Relaxed structures from a DFT study of the hcp Ru(0001) / Mo-terminated A15 Mo3Si(001) junction

They can include metastable forms and reference structures, such as a clean host or a free molecule. Learned potentials proposed many of the starting structures, and made any amorphous part.

The stack (Mo52Ru71Si16), relaxed in r2SCAN under constraints:
139
Lattice="9.759 0 0 0.1875 9.7554 0 0 0 33" pbc="T T F"
Ru 8.252 0.436 6.5
Ru 1.108 1.086 6.5
Ru 3.723 1.737 6.5
Ru 6.337 2.387 6.5
Ru 8.952 3.037 6.5
Ru 1.808 3.688 6.5
Ru 4.423 4.338 6.5
Ru 7.038 4.989 6.5
Ru 9.653 5.639 6.5
Ru 2.509 6.289 6.5
Ru 5.124 6.94 6.5
Ru 7.739 7.59 6.5
Ru 0.595 8.24 6.5
Ru 3.209 8.891 6.5
Ru 5.824 9.541 6.5
Ru 2.612 0.648 8.63
Ru 5.227 1.298 8.63
Ru 7.842 1.949 8.63
Ru 0.698 2.599 8.63
Ru 3.313 3.249 8.63
Ru 5.928 3.9 8.63
Ru 8.543 4.55 8.63
Ru 1.399 5.2 8.63
Ru 4.014 5.851 8.63
Ru 6.629 6.501 8.63
Ru 9.243 7.152 8.63
Ru 2.099 7.802 8.63
Ru 4.714 8.452 8.63
Ru 7.329 9.103 8.63
Ru 9.944 9.753 8.63
Ru 8.26 0.437 10.744
Ru 3.728 1.739 10.742
Ru 0.595 8.237 10.742
Ru 5.837 9.561 10.75
Ru 1.116 1.081 10.751
Ru 6.338 2.397 10.759
Ru 8.951 3.041 10.776
Ru 1.798 3.692 10.784
Ru 4.421 4.349 10.762
Ru 7.025 4.988 10.75
Ru 9.66 5.618 10.751
Ru 2.514 6.275 10.752
Ru 5.121 6.947 10.753
Ru 7.729 7.596 10.76
Ru 3.209 8.901 10.754
Ru 9.206 7.125 12.846
Ru 2.65 0.647 12.897
Ru 5.219 1.343 12.906
Ru 7.842 1.935 12.889
Ru 0.697 2.586 12.94
Ru 3.301 3.239 12.904
Ru 5.913 3.897 12.91
Ru 8.511 4.535 12.9
Ru 1.406 5.189 12.947
Ru 3.987 5.873 12.885
Ru 6.653 6.522 12.88
Ru 2.118 7.791 12.861
Ru 4.728 8.502 12.868
Ru 7.362 9.088 12.898
Ru 0.193 9.744 12.875
Ru 5.148 7.027 14.886
Ru 0.58 8.139 14.866
Ru 8.352 0.438 15.01
Ru 1.153 0.948 14.976
Ru 4.384 4.42 14.99
Ru 6.958 5.052 15.008
Ru 9.64 5.56 14.985
Mo 3.205 8.829 15.033
Ru 5.886 9.611 14.962
Ru 3.716 1.741 15.114
Ru 6.373 2.431 15.06
Mo 8.828 3.059 15.077
Mo 1.841 3.64 15.095
Ru 2.509 6.331 15.127
Mo 7.738 7.61 15.543
Si 7.585 0.256 17.232
Si 2.736 0.403 17.193
Si 2.949 5.131 17.192
Si 7.87 5.201 17.184
Mo 0.471 8.955 17.245
Mo 5.236 1.432 17.289
Mo 0.322 1.644 17.282
Mo 5.369 3.867 17.281
Mo 5.413 6.291 17.258
Mo 0.5 6.512 17.268
Mo 5.363 8.742 17.266
Mo 0.442 4.059 17.358
Mo 2.941 7.638 18.143
Mo 7.708 2.733 18.194
Mo 2.855 2.761 18.213
Mo 7.8 7.612 18.278
Mo 1.564 0.321 19.6
Mo 3.995 0.286 19.615
Mo 6.442 0.282 19.637
Mo 8.872 0.305 19.621
Si 5.281 2.723 19.637
Mo 1.689 5.212 19.625
Mo 4.121 5.171 19.606
Mo 6.573 5.176 19.615
Mo 8.998 5.202 19.635
Si 0.503 7.644 19.615
Si 5.362 7.601 19.626
Si 0.405 2.75 19.657
Mo 2.846 2.746 20.724
Mo 7.722 2.746 20.717
Mo 2.933 7.627 20.699
Mo 7.817 7.621 20.76
Si 2.796 0.306 22.032
Si 7.675 0.306 22.032
Mo 0.381 1.525 22.032
Mo 5.261 1.525 22.032
Mo 0.424 3.965 22.032
Mo 5.304 3.965 22.032
Si 2.889 5.184 22.032
Si 7.769 5.184 22.032
Mo 0.475 6.403 22.032
Mo 5.354 6.403 22.032
Mo 0.518 8.842 22.032
Mo 5.398 8.842 22.032
Mo 2.843 2.745 23.254
Mo 7.722 2.745 23.254
Mo 2.936 7.623 23.254
Mo 7.816 7.623 23.254
Mo 1.576 0.308 24.475
Mo 4.016 0.304 24.475
Mo 6.455 0.308 24.475
Mo 8.895 0.304 24.475
Si 0.403 2.745 24.475
Si 5.282 2.745 24.475
Mo 1.669 5.186 24.475
Mo 4.109 5.182 24.475
Mo 6.549 5.186 24.475
Mo 8.989 5.182 24.475
Si 0.497 7.623 24.475
Si 5.376 7.623 24.475
Mo 2.843 2.745 25.697
Mo 7.722 2.745 25.697
Mo 2.936 7.623 25.697
Mo 7.816 7.623 25.697

The stack (Mo52Ru71Si16), relaxed in r2SCAN under constraints:
139
Lattice="9.759 0 0 0.1875 9.7554 0 0 0 33" pbc="T T F"
Ru 8.252 0.436 6.5
Ru 1.108 1.086 6.5
Ru 3.723 1.737 6.5
Ru 6.337 2.387 6.5
Ru 8.952 3.037 6.5
Ru 1.808 3.688 6.5
Ru 4.423 4.338 6.5
Ru 7.038 4.989 6.5
Ru 9.653 5.639 6.5
Ru 2.509 6.289 6.5
Ru 5.124 6.94 6.5
Ru 7.739 7.59 6.5
Ru 0.595 8.24 6.5
Ru 3.209 8.891 6.5
Ru 5.824 9.541 6.5
Ru 2.612 0.648 8.63
Ru 5.227 1.298 8.63
Ru 7.842 1.949 8.63
Ru 0.698 2.599 8.63
Ru 3.313 3.249 8.63
Ru 5.928 3.9 8.63
Ru 8.543 4.55 8.63
Ru 1.399 5.2 8.63
Ru 4.014 5.851 8.63
Ru 6.629 6.501 8.63
Ru 9.243 7.152 8.63
Ru 2.099 7.802 8.63
Ru 4.714 8.452 8.63
Ru 7.329 9.103 8.63
Ru 9.944 9.753 8.63
Ru 8.947 3.038 10.747
Ru 7.045 5 10.747
Ru 2.517 6.272 10.74
Ru 5.125 6.944 10.731
Ru 0.588 8.245 10.738
Ru 5.822 9.56 10.75
Ru 8.255 0.434 10.774
Ru 1.106 1.084 10.757
Ru 3.731 1.735 10.767
Ru 6.324 2.384 10.75
Ru 1.809 3.681 10.761
Ru 4.408 4.34 10.77
Ru 9.651 5.646 10.765
Ru 7.749 7.601 10.751
Ru 3.216 8.894 10.774
Ru 2.611 0.665 12.932
Ru 5.216 1.3 12.901
Ru 7.819 1.949 12.904
Ru 0.651 2.575 12.878
Ru 5.913 3.919 12.865
Ru 8.583 4.555 12.867
Ru 1.362 5.177 12.873
Ru 4.047 5.866 12.875
Ru 6.629 6.546 12.868
Ru 9.269 7.138 12.909
Ru 2.102 7.787 12.86
Ru 4.748 8.448 12.896
Ru 7.316 9.141 12.912
Ru 0.19 9.731 12.897
Ru 3.32 3.243 12.954
Ru 7.101 5.085 14.86
Ru 2.512 6.161 14.884
Mo 3.256 8.838 14.939
Mo 8.33 0.452 15.026
Ru 6.278 2.462 14.975
Ru 8.885 3.074 15.022
Ru 1.762 3.602 14.973
Ru 7.779 7.643 14.971
Ru 0.688 8.204 14.995
Ru 1.054 1.097 15.069
Ru 3.723 1.732 15.136
Mo 4.447 4.429 15.069
Ru 5.165 6.897 15.114
Ru 5.82 9.617 15.12
Mo 9.654 5.647 15.577
Si 4.745 3.08 17.211
Si 9.664 3.218 17.231
Mo 7.188 4.286 17.234
Si 9.572 8.04 17.195
Si 4.737 8.116 17.175
Mo 7.164 1.857 17.29
Mo 2.251 2.05 17.316
Mo 2.305 4.496 17.284
Mo 7.175 6.74 17.254
Mo 2.264 6.954 17.257
Mo 7.232 9.194 17.314
Mo 2.314 9.367 17.32
Mo 4.736 5.598 18.141
Mo 4.639 0.728 18.224
Mo 9.523 0.748 18.196
Mo 9.614 5.625 18.282
Mo 1.041 3.2 19.642
Mo 3.492 3.201 19.628
Mo 5.924 3.163 19.61
Mo 8.371 3.179 19.624
Si 2.309 5.637 19.629
Si 7.167 5.595 19.616
Mo 5.988 8.028 19.612
Mo 8.435 8.035 19.636
Mo 1.102 8.057 19.627
Mo 3.557 8.06 19.615
Si 7.084 0.721 19.653
Si 2.206 0.757 19.654
Mo 4.645 0.734 20.731
Mo 9.523 0.739 20.719
Mo 4.741 5.615 20.702
Mo 9.619 5.618 20.765
Mo 2.226 1.959 22.038
Mo 7.106 1.959 22.038
Si 4.691 3.178 22.038
Si 9.571 3.178 22.038
Mo 2.277 4.397 22.038
Mo 7.156 4.397 22.038
Mo 2.32 6.836 22.038
Mo 7.199 6.836 22.038
Si 4.785 8.055 22.038
Si 9.664 8.055 22.038
Mo 2.37 9.275 22.038
Mo 7.25 9.275 22.038
Mo 4.644 0.739 23.26
Mo 9.524 0.739 23.26
Mo 4.738 5.617 23.26
Mo 9.618 5.617 23.26
Si 2.204 0.739 24.481
Si 7.084 0.739 24.481
Mo 1.032 3.176 24.481
Mo 3.471 3.18 24.481
Mo 5.911 3.176 24.481
Mo 8.351 3.18 24.481
Si 2.298 5.617 24.481
Si 7.178 5.617 24.481
Mo 1.125 8.054 24.481
Mo 3.565 8.057 24.481
Mo 6.005 8.054 24.481
Mo 8.444 8.057 24.481
Mo 4.644 0.739 25.703
Mo 9.524 0.739 25.703
Mo 4.738 5.617 25.703
Mo 9.618 5.617 25.703

The stack (Mo52Ru71Si16), relaxed in r2SCAN under constraints:
139
Lattice="9.759 0 0 0.1875 9.7554 0 0 0 33" pbc="T T F"
Ru 8.252 0.436 6.5
Ru 1.108 1.086 6.5
Ru 3.723 1.737 6.5
Ru 6.337 2.387 6.5
Ru 8.952 3.037 6.5
Ru 1.808 3.688 6.5
Ru 4.423 4.338 6.5
Ru 7.038 4.989 6.5
Ru 9.653 5.639 6.5
Ru 2.509 6.289 6.5
Ru 5.124 6.94 6.5
Ru 7.739 7.59 6.5
Ru 0.595 8.24 6.5
Ru 3.209 8.891 6.5
Ru 5.824 9.541 6.5
Ru 2.612 0.648 8.63
Ru 5.227 1.298 8.63
Ru 7.842 1.949 8.63
Ru 0.698 2.599 8.63
Ru 3.313 3.249 8.63
Ru 5.928 3.9 8.63
Ru 8.543 4.55 8.63
Ru 1.399 5.2 8.63
Ru 4.014 5.851 8.63
Ru 6.629 6.501 8.63
Ru 9.243 7.152 8.63
Ru 2.099 7.802 8.63
Ru 4.714 8.452 8.63
Ru 7.329 9.103 8.63
Ru 9.944 9.753 8.63
Ru 8.258 0.439 10.741
Ru 3.72 1.742 10.749
Ru 4.415 4.341 10.747
Ru 7.022 4.987 10.746
Ru 9.655 5.628 10.744
Ru 0.595 8.226 10.745
Ru 3.217 8.9 10.74
Ru 1.118 1.082 10.754
Ru 6.338 2.393 10.756
Ru 8.954 3.038 10.776
Ru 1.802 3.691 10.779
Ru 2.501 6.281 10.767
Ru 5.124 6.955 10.75
Ru 7.735 7.595 10.76
Ru 5.837 9.553 10.756
Ru 2.652 0.641 12.894
Ru 5.221 1.343 12.904
Ru 7.838 1.934 12.885
Ru 0.699 2.584 12.942
Ru 3.298 3.247 12.905
Ru 5.909 3.89 12.902
Ru 8.506 4.533 12.891
Ru 3.995 5.869 12.875
Ru 6.662 6.514 12.864
Ru 9.209 7.126 12.871
Ru 2.124 7.804 12.858
Ru 4.722 8.505 12.868
Ru 7.363 9.086 12.892
Ru 0.193 9.742 12.869
Ru 1.402 5.19 12.958
Ru 5.176 7.05 14.862
Ru 0.594 8.126 14.875
Ru 8.348 0.437 15.007
Ru 1.158 0.957 14.97
Ru 4.376 4.411 14.974
Ru 6.942 5.044 14.996
Ru 9.617 5.559 14.983
Ru 5.89 9.591 14.96
Ru 3.69 1.769 15.109
Ru 6.375 2.423 15.07
Mo 8.818 3.046 15.07
Mo 1.837 3.613 15.116
Mo 2.554 6.39 15.091
Ru 3.245 8.847 15.093
Mo 7.744 7.578 15.557
Si 2.688 0.32 17.143
Si 7.531 0.2 17.213
Si 2.903 5.043 17.225
Si 7.816 5.141 17.184
Mo 5.34 6.233 17.232
Mo 5.311 8.687 17.242
Mo 5.189 1.376 17.277
Mo 0.286 1.577 17.279
Mo 5.326 3.807 17.27
Mo 0.446 6.453 17.281
Mo 0.402 8.89 17.255
Mo 0.392 3.997 17.355
Mo 2.886 7.555 18.134
Mo 2.81 2.678 18.209
Mo 7.659 2.671 18.186
Mo 7.749 7.554 18.274
Mo 3.939 0.221 19.603
Mo 6.384 0.217 19.627
Mo 8.816 0.245 19.618
Mo 1.511 0.256 19.587
Si 5.228 2.658 19.631
Mo 1.632 5.146 19.627
Mo 4.069 5.106 19.609
Mo 6.516 5.116 19.605
Mo 8.94 5.138 19.634
Si 5.309 7.538 19.609
Si 0.452 7.581 19.621
Si 0.35 2.685 19.652
Mo 2.792 2.677 20.72
Mo 7.664 2.681 20.711
Mo 2.881 7.562 20.694
Mo 7.761 7.557 20.755
Si 2.739 0.241 22.028
Si 7.619 0.241 22.028
Mo 0.324 1.461 22.028
Mo 5.204 1.461 22.028
Mo 0.368 3.9 22.028
Mo 5.247 3.9 22.028
Si 2.833 5.119 22.028
Si 7.712 5.119 22.028
Mo 0.418 6.338 22.028
Mo 5.298 6.338 22.028
Mo 0.462 8.778 22.028
Mo 5.341 8.778 22.028
Mo 2.786 2.68 23.25
Mo 7.665 2.68 23.25
Mo 2.88 7.558 23.25
Mo 7.759 7.558 23.25
Mo 1.519 0.243 24.472
Mo 3.959 0.24 24.472
Mo 6.399 0.243 24.472
Mo 8.839 0.24 24.472
Si 0.346 2.68 24.472
Si 5.226 2.68 24.472
Mo 1.613 5.121 24.472
Mo 4.053 5.117 24.472
Mo 6.492 5.121 24.472
Mo 8.932 5.117 24.472
Si 0.44 7.558 24.472
Si 5.319 7.558 24.472
Mo 2.786 2.68 25.693
Mo 7.665 2.68 25.693
Mo 2.88 7.558 25.693
Mo 7.759 7.558 25.693

The stack (Mo52Ru71Si16), relaxed in r2SCAN under constraints:
139
Lattice="9.759 0 0 0.1875 9.7554 0 0 0 33" pbc="T T F"
Ru 8.252 0.436 6.5
Ru 1.108 1.086 6.5
Ru 3.723 1.737 6.5
Ru 6.337 2.387 6.5
Ru 8.952 3.037 6.5
Ru 1.808 3.688 6.5
Ru 4.423 4.338 6.5
Ru 7.038 4.989 6.5
Ru 9.653 5.639 6.5
Ru 2.509 6.289 6.5
Ru 5.124 6.94 6.5
Ru 7.739 7.59 6.5
Ru 0.595 8.24 6.5
Ru 3.209 8.891 6.5
Ru 5.824 9.541 6.5
Ru 2.612 0.648 8.63
Ru 5.227 1.298 8.63
Ru 7.842 1.949 8.63
Ru 0.698 2.599 8.63
Ru 3.313 3.249 8.63
Ru 5.928 3.9 8.63
Ru 8.543 4.55 8.63
Ru 1.399 5.2 8.63
Ru 4.014 5.851 8.63
Ru 6.629 6.501 8.63
Ru 9.243 7.152 8.63
Ru 2.099 7.802 8.63
Ru 4.714 8.452 8.63
Ru 7.329 9.103 8.63
Ru 9.944 9.753 8.63
Ru 8.257 0.436 10.735
Ru 1.109 1.084 10.738
Ru 3.728 1.719 10.744
Ru 6.329 2.396 10.73
Ru 1.796 3.706 10.744
Ru 8.958 3.051 10.765
Ru 4.432 4.342 10.774
Ru 7.037 5.001 10.753
Ru 9.67 5.634 10.766
Ru 2.505 6.272 10.755
Ru 5.129 6.942 10.764
Ru 7.728 7.596 10.752
Ru 0.578 8.24 10.763
Ru 3.214 8.891 10.76
Ru 5.812 9.544 10.776
Ru 0.019 0.033 12.872
Ru 2.57 0.624 12.858
Ru 5.245 1.323 12.893
Ru 7.82 1.983 12.859
Ru 0.735 2.574 12.874
Ru 3.305 3.237 12.864
Ru 5.966 3.9 12.912
Ru 8.523 4.607 12.927
Ru 1.394 5.185 12.92
Ru 4.01 5.864 12.921
Ru 6.601 6.506 12.894
Ru 9.218 7.143 12.915
Ru 2.076 7.779 12.862
Ru 7.32 9.126 12.89
Ru 4.717 8.449 12.955
Ru 8.311 0.551 14.889
Ru 3.683 1.612 14.901
Mo 9.009 3.1 14.923
Mo 4.464 4.294 14.945
Ru 1.87 3.669 15.035
Ru 2.494 6.25 15.025
Ru 7.694 7.65 14.983
Mo 0.556 8.293 14.955
Ru 3.167 8.825 14.996
Ru 6.336 2.355 15.137
Ru 7.027 5.071 15.117
Ru 9.715 5.683 15.121
Ru 5.093 6.944 15.14
Mo 5.861 9.633 15.063
Ru 1.124 1.07 15.767
Si 0.996 3.574 17.229
Si 5.918 3.607 17.193
Si 6.096 8.318 17.228
Mo 3.496 0.005 17.314
Mo 8.367 2.251 17.295
Mo 3.432 2.46 17.269
Mo 8.404 4.7 17.326
Mo 3.507 4.882 17.329
Mo 8.561 7.124 17.31
Mo 3.578 7.317 17.321
Si 1.244 8.523 17.34
Mo 8.513 9.546 17.262
Mo 5.905 1.099 18.167
Mo 1.125 6.031 18.22
Mo 6.005 5.987 18.245
Mo 1.028 1.154 18.347
Si 8.333 1.112 19.646
Mo 7.157 3.543 19.648
Mo 4.728 3.57 19.636
Mo 7.273 8.428 19.642
Si 3.482 1.152 19.656
Mo 2.277 3.574 19.655
Mo 9.606 3.557 19.667
Si 3.565 6.025 19.67
Si 8.441 5.989 19.675
Mo 9.719 8.449 19.669
Mo 2.401 8.468 19.685
Mo 4.845 8.463 19.65
Mo 5.911 1.124 20.729
Mo 1.123 6.006 20.749
Mo 1.03 1.135 20.809
Mo 6.001 6 20.755
Mo 3.489 2.348 22.068
Mo 8.369 2.348 22.068
Si 1.075 3.567 22.068
Si 5.954 3.567 22.068
Mo 3.54 4.786 22.068
Mo 8.419 4.786 22.068
Mo 3.583 7.226 22.068
Mo 8.462 7.226 22.068
Si 1.168 8.445 22.068
Si 6.048 8.445 22.068
Mo 3.633 9.664 22.068
Mo 8.513 9.664 22.068
Mo 1.028 1.128 23.29
Mo 5.907 1.128 23.29
Mo 1.122 6.006 23.29
Mo 6.001 6.006 23.29
Si 3.468 1.128 24.512
Si 8.347 1.128 24.512
Mo 2.295 3.565 24.512
Mo 4.734 3.569 24.512
Mo 7.174 3.565 24.512
Mo 9.614 3.569 24.512
Si 3.561 6.006 24.512
Si 8.441 6.006 24.512
Mo 2.388 8.443 24.512
Mo 4.828 8.447 24.512
Mo 7.268 8.443 24.512
Mo 9.707 8.447 24.512
Mo 1.028 1.128 25.733
Mo 5.907 1.128 25.733
Mo 1.122 6.006 25.733
Mo 6.001 6.006 25.733

The stack (Mo52Ru70Si16), relaxed in r2SCAN under constraints:
138
Lattice="9.759 0 0 0.1875 9.7554 0 0 0 33" pbc="T T F"
Ru 8.252 0.436 6.5
Ru 1.108 1.086 6.5
Ru 3.723 1.737 6.5
Ru 6.337 2.387 6.5
Ru 8.952 3.037 6.5
Ru 1.808 3.688 6.5
Ru 4.423 4.338 6.5
Ru 7.038 4.989 6.5
Ru 9.653 5.639 6.5
Ru 2.509 6.289 6.5
Ru 5.124 6.94 6.5
Ru 7.739 7.59 6.5
Ru 0.595 8.24 6.5
Ru 3.209 8.891 6.5
Ru 5.824 9.541 6.5
Ru 2.612 0.648 8.63
Ru 5.227 1.298 8.63
Ru 7.842 1.949 8.63
Ru 0.698 2.599 8.63
Ru 3.313 3.249 8.63
Ru 5.928 3.9 8.63
Ru 8.543 4.55 8.63
Ru 1.399 5.2 8.63
Ru 4.014 5.851 8.63
Ru 6.629 6.501 8.63
Ru 9.243 7.152 8.63
Ru 2.099 7.802 8.63
Ru 4.714 8.452 8.63
Ru 7.329 9.103 8.63
Ru 9.944 9.753 8.63
Ru 8.274 0.444 10.747
Ru 3.718 1.737 10.74
Ru 4.417 4.355 10.747
Ru 9.642 5.642 10.733
Ru 5.825 9.524 10.739
Ru 1.119 1.085 10.761
Ru 6.357 2.389 10.754
Ru 8.95 3.049 10.751
Ru 1.809 3.686 10.765
Ru 7.035 4.989 10.776
Ru 2.501 6.298 10.756
Ru 5.117 6.937 10.753
Ru 7.731 7.585 10.753
Ru 0.596 8.254 10.754
Ru 3.199 8.893 10.763
Ru 5.248 1.28 12.826
Ru 7.358 9.119 12.849
Ru 2.634 0.622 12.909
Ru 7.892 1.956 12.893
Ru 0.677 2.633 12.89
Ru 3.306 3.25 12.871
Ru 5.916 3.887 12.919
Ru 8.523 4.563 12.893
Ru 1.365 5.201 12.916
Ru 3.987 5.838 12.879
Ru 6.632 6.494 12.933
Ru 9.25 7.197 12.855
Ru 2.074 7.837 12.879
Ru 4.668 8.442 12.88
Ru 0.209 9.72 12.91
Ru 3.835 1.727 14.95
Ru 5.832 9.455 14.872
Ru 1.167 1.118 14.962
Ru 6.404 2.275 14.96
Mo 1.897 3.645 15.018
Ru 9.612 5.769 14.961
Ru 2.409 6.377 14.993
Ru 5.087 6.891 14.958
Mo 7.807 7.722 15.017
Ru 8.309 0.389 15.117
Ru 8.928 3.141 15.09
Ru 4.345 4.384 15.059
Mo 7.025 4.925 15.083
Mo 3.258 8.941 15.503
Mo 0.735 7.749 16.989
Si 2.947 1.737 17.142
Si 7.866 1.757 17.089
Mo 0.58 0.415 17.235
Mo 5.357 0.593 17.216
Mo 5.481 3.038 17.219
Mo 0.794 5.323 17.249
Si 8.093 6.485 17.173
Si 3.241 6.67 17.163
Mo 5.656 7.912 17.243
Mo 0.599 2.879 17.276
Mo 5.579 5.462 17.303
Mo 3.118 4.192 18.138
Mo 8.068 9.008 18.054
Mo 7.979 4.142 18.164
Mo 3.165 9.058 18.226
Mo 6.702 1.729 19.535
Mo 9.132 1.698 19.55
Mo 1.948 6.624 19.533
Mo 9.268 6.604 19.527
Si 0.735 8.998 19.54
Mo 1.824 1.713 19.586
Mo 4.247 1.733 19.565
Si 0.664 4.156 19.597
Si 5.541 4.17 19.597
Mo 4.38 6.634 19.582
Mo 6.829 6.625 19.58
Si 5.643 9.063 19.572
Mo 8.077 9.047 20.634
Mo 3.099 4.178 20.664
Mo 7.983 4.163 20.669
Mo 3.191 9.049 20.702
Mo 0.588 0.511 21.974
Mo 5.468 0.511 21.974
Si 3.053 1.731 21.974
Si 7.933 1.731 21.974
Mo 0.639 2.95 21.974
Mo 5.518 2.95 21.974
Mo 0.682 5.389 21.974
Mo 5.562 5.389 21.974
Si 3.147 6.608 21.974
Si 8.027 6.608 21.974
Mo 0.732 7.827 21.974
Mo 5.612 7.827 21.974
Mo 3.1 4.169 23.196
Mo 7.98 4.169 23.196
Mo 3.194 9.047 23.196
Mo 8.073 9.047 23.196
Mo 1.833 1.732 24.417
Mo 4.273 1.729 24.417
Mo 6.713 1.732 24.417
Mo 9.153 1.729 24.417
Si 0.66 4.169 24.417
Si 5.54 4.169 24.417
Mo 1.927 6.61 24.417
Mo 4.367 6.606 24.417
Mo 6.807 6.61 24.417
Mo 9.247 6.606 24.417
Si 0.754 9.047 24.417
Si 5.634 9.047 24.417
Mo 3.1 4.169 25.639
Mo 7.98 4.169 25.639
Mo 3.194 9.047 25.639
Mo 8.073 9.047 25.639

One of the parted halves (Ru75), relaxed in r2SCAN with the first 30 atoms held:
75
Lattice="9.759 0 0 0.1875 9.7554 0 0 0 33" pbc="T T F"
Ru 8.252 0.436 6.5
Ru 1.108 1.086 6.5
Ru 3.723 1.737 6.5
Ru 6.337 2.387 6.5
Ru 8.952 3.037 6.5
Ru 1.808 3.688 6.5
Ru 4.423 4.338 6.5
Ru 7.038 4.989 6.5
Ru 9.653 5.639 6.5
Ru 2.509 6.289 6.5
Ru 5.124 6.94 6.5
Ru 7.739 7.59 6.5
Ru 0.595 8.24 6.5
Ru 3.209 8.891 6.5
Ru 5.824 9.541 6.5
Ru 2.612 0.648 8.63
Ru 5.227 1.298 8.63
Ru 7.842 1.949 8.63
Ru 0.698 2.599 8.63
Ru 3.313 3.249 8.63
Ru 5.928 3.9 8.63
Ru 8.543 4.55 8.63
Ru 1.399 5.2 8.63
Ru 4.014 5.851 8.63
Ru 6.629 6.501 8.63
Ru 9.243 7.152 8.63
Ru 2.099 7.802 8.63
Ru 4.714 8.452 8.63
Ru 7.329 9.103 8.63
Ru 9.944 9.753 8.63
Ru 8.25 0.438 10.761
Ru 1.105 1.088 10.761
Ru 3.721 1.739 10.761
Ru 6.335 2.389 10.761
Ru 8.95 3.04 10.761
Ru 1.806 3.69 10.761
Ru 4.421 4.34 10.761
Ru 7.036 4.99 10.761
Ru 9.651 5.641 10.762
Ru 2.507 6.291 10.761
Ru 5.122 6.942 10.761
Ru 7.737 7.592 10.761
Ru 0.593 8.242 10.761
Ru 3.208 8.893 10.761
Ru 5.822 9.543 10.761
Ru 2.613 0.649 12.909
Ru 5.228 1.299 12.909
Ru 7.842 1.949 12.909
Ru 0.698 2.6 12.909
Ru 3.313 3.25 12.908
Ru 5.928 3.9 12.909
Ru 8.543 4.551 12.908
Ru 1.399 5.201 12.909
Ru 4.014 5.851 12.908
Ru 6.629 6.502 12.909
Ru 9.244 7.152 12.908
Ru 2.1 7.803 12.909
Ru 4.714 8.453 12.909
Ru 7.329 9.103 12.909
Ru 9.944 9.754 12.908
Ru 8.253 0.441 14.958
Ru 1.109 1.09 14.959
Ru 3.724 1.742 14.958
Ru 6.338 2.39 14.958
Ru 8.954 3.043 14.958
Ru 1.809 3.691 14.958
Ru 4.424 4.344 14.959
Ru 7.039 4.993 14.958
Ru 9.654 5.644 14.959
Ru 2.51 6.293 14.958
Ru 5.125 6.944 14.959
Ru 7.739 7.595 14.958
Ru 0.596 8.244 14.959
Ru 3.21 8.896 14.958
Ru 5.826 9.545 14.959

One of the parted halves (Mo52Si16), relaxed in r2SCAN with the first 32 atoms held:
68
Lattice="9.759 0 0 0.1875 9.7554 0 0 0 33" pbc="T T F"
Si 2.796 0.306 22.032
Si 7.675 0.306 22.032
Mo 0.381 1.525 22.032
Mo 5.261 1.525 22.032
Mo 0.424 3.965 22.032
Mo 5.304 3.965 22.032
Si 2.889 5.184 22.032
Si 7.769 5.184 22.032
Mo 0.475 6.403 22.032
Mo 5.354 6.403 22.032
Mo 0.518 8.842 22.032
Mo 5.398 8.842 22.032
Mo 2.843 2.745 23.254
Mo 7.722 2.745 23.254
Mo 2.936 7.623 23.254
Mo 7.816 7.623 23.254
Mo 1.576 0.308 24.475
Mo 4.016 0.304 24.475
Mo 6.455 0.308 24.475
Mo 8.895 0.304 24.475
Si 0.403 2.745 24.475
Si 5.282 2.745 24.475
Mo 1.669 5.186 24.475
Mo 4.109 5.182 24.475
Mo 6.549 5.186 24.475
Mo 8.989 5.182 24.475
Si 0.497 7.623 24.475
Si 5.376 7.623 24.475
Mo 2.843 2.745 25.697
Mo 7.722 2.745 25.697
Mo 2.936 7.623 25.697
Mo 7.816 7.623 25.697
Mo 2.833 2.745 16.045
Mo 7.729 2.745 16.045
Mo 2.945 7.623 16.045
Mo 7.805 7.624 16.045
Si 2.795 0.306 16.999
Si 7.675 0.306 17
Si 2.889 5.184 17
Si 7.769 5.184 16.998
Mo 0.381 1.52 17.189
Mo 5.26 1.52 17.189
Mo 0.423 3.969 17.188
Mo 5.303 3.97 17.188
Mo 0.475 6.397 17.189
Mo 5.355 6.398 17.189
Mo 0.518 8.848 17.188
Mo 5.397 8.847 17.188
Mo 2.842 2.745 18.352
Mo 7.722 2.745 18.352
Mo 2.936 7.623 18.352
Mo 7.815 7.623 18.352
Mo 1.583 0.309 19.56
Mo 4.008 0.303 19.56
Mo 6.462 0.309 19.56
Mo 8.888 0.303 19.56
Si 0.403 2.745 19.579
Si 5.282 2.745 19.578
Mo 1.677 5.187 19.56
Mo 4.102 5.181 19.56
Mo 6.556 5.187 19.56
Mo 8.981 5.181 19.56
Si 0.496 7.623 19.578
Si 5.376 7.623 19.579
Mo 2.843 2.745 20.811
Mo 7.722 2.745 20.811
Mo 2.936 7.623 20.811
Mo 7.816 7.623 20.811
